Relaxed structures: P63/m Ti3Se4(11-20) on Pm-3m YZn(100)

1 cell of Ti3Se4(11-20) on 5 of YZn(100), with [0001] along [010]; the film is strained by +4.0% and −0.4% in the plane and −1.1% along its normal. The learned potential PET-MAD placed the film on the substrate, for up to three pairs of terminations. DFT then relaxed up to 6 Å on each side of the interface, with the rest of the substrate held and the rest of the film rigid, and the same atoms of each slab alone.

The interface (24 Se, 18 Ti, 20 Y and 20 Zn atoms), relaxed in r2SCAN+rVV10:
82
Lattice="3.5529 0 0 0 17.7647 0 0 0 40.96" pbc="T T F"
Zn 1.777 1.773 6.547
Zn 1.777 5.325 6.547
Zn 1.777 8.879 6.547
Zn 1.777 12.431 6.547
Zn 1.777 15.984 6.547
Y 3.551 3.548 8.15
Y 3.551 7.101 8.15
Y 3.551 10.654 8.15
Y 3.551 14.207 8.15
Y 3.551 17.76 8.15
Zn 1.779 1.778 9.942
Zn 1.779 5.331 9.942
Zn 1.779 8.884 9.942
Zn 1.779 12.437 9.942
Zn 1.779 15.989 9.942
Y 0 0 11.706
Y 0 3.553 11.706
Y 0 7.106 11.706
Y 0 10.659 11.706
Y 0 14.212 11.706
Zn 1.776 1.776 13.482
Zn 1.776 5.329 13.482
Zn 1.776 8.882 13.482
Zn 1.776 12.435 13.482
Zn 1.776 15.988 13.482
Y 3.552 10.554 15.012
Y 3.547 14.356 15.201
Y 3.547 7.047 15.251
Y 0.01 17.762 15.252
Y 3.548 3.547 15.389
Zn 1.769 12.509 16.378
Zn 1.769 8.874 16.846
Zn 1.766 5.52 17.179
Zn 1.772 1.619 17.283
Y 3.537 11.118 18.165
Zn 3.52 17.441 18.281
Y 1.759 14.713 18.626
Y 3.535 3.773 18.936
Y 3.54 7.352 18.952
Se 1.759 11.731 20.158
Y 1.745 0.24 20.631
Se 1.756 3.039 20.96
Se 1.76 8.166 21.128
Ti 3.536 10.048 21.18
Ti 3.534 13.252 21.221
Ti 1.757 5.518 21.473
Se 1.756 15.096 21.594
Ti 3.531 3.226 22.804
Se 3.528 0.49 22.93
Se 3.531 11.611 23.13
Se 3.533 5.716 23.275
Ti 1.755 13.417 23.619
Ti 1.753 16.686 23.966
Se 1.754 3.009 24.702
Se 3.53 14.948 24.671
Ti 3.53 1.192 25.437
Ti 3.529 4.639 25.812
Se 1.754 12.156 25.937
Se 1.755 17.385 26.408
Ti 1.754 14.651 26.524
Se 1.752 6.268 26.643
Se 3.53 2.815 27.634
Ti 3.531 12.199 27.745
Se 3.532 9.466 27.873
Se 3.53 14.69 28.336
Ti 1.752 4.443 28.469
Ti 1.755 7.894 28.805
Se 3.529 6.047 29.559
Se 1.754 11.92 29.632
Ti 3.533 10.115 30.377
Se 1.756 3.131 30.707
Ti 3.53 13.566 30.657
Se 1.751 15.362 31.213
Se 1.755 8.492 31.288
Ti 1.754 5.644 31.424
Ti 3.533 3.107 32.374
Se 3.528 11.888 32.603
Ti 1.751 13.685 33.063
Se 3.536 0.693 33.196
Se 3.53 5.393 33.254
Ti 1.755 16.599 33.35
Se 3.53 15.072 34.485

The strained slab of P63/m Ti3Se4(11-20) alone (24 Se and 18 Ti atoms), relaxed in r2SCAN+rVV10:
42
Lattice="3.5529 0 0 0 17.7647 0 0 0 28" pbc="T T F"
Se 1.749 11.731 6.606
Se 1.749 3.688 7.839
Ti 3.525 10.222 7.766
Se 1.749 8.4 7.9
Ti 3.525 13.158 7.974
Se 1.749 14.934 8.505
Ti 1.748 5.951 8.736
Ti 3.525 3.464 9.685
Se 3.526 0.564 9.852
Se 3.526 11.507 9.859
Se 3.525 5.973 10.418
Ti 1.75 13.285 10.464
Ti 1.75 16.71 10.776
Se 3.526 14.918 11.5
Se 1.749 3.049 11.561
Ti 3.526 1.206 12.33
Ti 3.524 4.638 12.678
Se 1.749 12.156 12.803
Se 1.751 17.385 13.274
Ti 1.75 14.651 13.39
Se 1.747 6.267 13.509
Se 3.525 2.814 14.5
Ti 3.527 12.199 14.611
Se 3.528 9.465 14.739
Se 3.525 14.689 15.202
Ti 1.748 4.442 15.335
Ti 1.751 7.893 15.671
Se 3.525 6.047 16.425
Se 1.749 11.92 16.498
Ti 3.528 10.115 17.243
Ti 3.525 13.565 17.524
Se 1.752 3.131 17.573
Se 1.746 15.361 18.079
Se 1.75 8.492 18.154
Ti 1.749 5.644 18.29
Ti 3.529 3.106 19.24
Se 3.523 11.888 19.469
Ti 1.746 13.685 19.93
Se 3.531 0.693 20.062
Se 3.525 5.393 20.12
Ti 1.751 16.598 20.216
Se 3.525 15.072 21.351

The interface (24 Se, 18 Ti, 20 Y and 20 Zn atoms), relaxed in r2SCAN+rVV10:
82
Lattice="3.5529 0 0 0 17.7647 0 0 0 40.32" pbc="T T F"
Y 3.55 3.548 6.612
Y 3.55 7.101 6.612
Y 3.55 10.654 6.612
Y 3.55 14.207 6.612
Y 3.55 17.759 6.612
Zn 1.775 1.776 8.243
Zn 1.775 5.329 8.243
Zn 1.775 8.882 8.243
Zn 1.775 12.435 8.243
Zn 1.775 15.988 8.243
Y 3.552 0 10.085
Y 3.552 3.553 10.085
Y 3.552 7.106 10.085
Y 3.552 10.659 10.085
Y 3.552 14.211 10.085
Zn 1.776 1.776 11.843
Zn 1.776 5.329 11.843
Zn 1.776 8.882 11.843
Zn 1.776 12.435 11.843
Zn 1.776 15.988 11.843
Y 0 0 13.619
Y 0 3.553 13.619
Y 0 7.106 13.619
Y 0 10.659 13.619
Y 0 14.212 13.619
Zn 1.777 5.157 15.315
Zn 1.777 8.861 15.335
Zn 1.777 16.043 15.266
Zn 1.777 1.913 15.356
Zn 1.777 12.444 15.421
Y 0 0.192 17.043
Y 0 6.866 16.99
Y 0.001 14.516 17.217
Y 0 3.514 17.39
Y 0.001 10.101 17.615
Zn 1.777 12.305 17.795
Zn 1.777 5.547 19.039
Zn 1.777 16.456 19.013
Zn 1.777 1.344 19.103
Zn 1.777 8.08 19.132
Se 0.001 12.568 19.491
Se 0.001 3.878 20.284
Ti 1.777 10.912 20.393
Ti 1.777 14.167 20.465
Se 0.001 9.172 20.827
Ti 0 6.505 20.921
Se 0.001 15.992 21.055
Ti 1.777 4.202 22.093
Se 1.778 1.391 22.249
Se 1.778 12.508 22.376
Se 1.777 6.655 22.716
Ti 0.001 14.268 22.931
Ti 0.001 17.61 23.265
Se 0.001 3.924 24.003
Se 1.778 15.842 23.991
Ti 1.778 2.103 24.743
Ti 1.776 5.548 25.127
Se 0.001 13.066 25.252
Se 0.003 0.53 25.723
Ti 0.002 15.561 25.84
Se 3.552 7.177 25.959
Se 1.777 3.725 26.949
Ti 1.779 13.109 27.06
Se 1.78 10.375 27.189
Se 1.777 15.6 27.651
Ti 3.553 5.353 27.785
Ti 0.002 8.804 28.12
Se 1.776 6.957 28.875
Se 0.001 12.83 28.947
Ti 1.78 11.025 29.693
Se 0.004 4.041 30.023
Ti 1.777 14.475 29.973
Se 3.551 16.271 30.528
Se 0.002 9.402 30.603
Ti 0.001 6.554 30.74
Ti 1.781 4.016 31.689
Se 1.775 12.798 31.918
Ti 3.551 14.595 32.379
Se 1.783 1.603 32.512
Se 1.777 6.303 32.569
Ti 0.003 17.509 32.666
Se 1.777 15.982 33.801
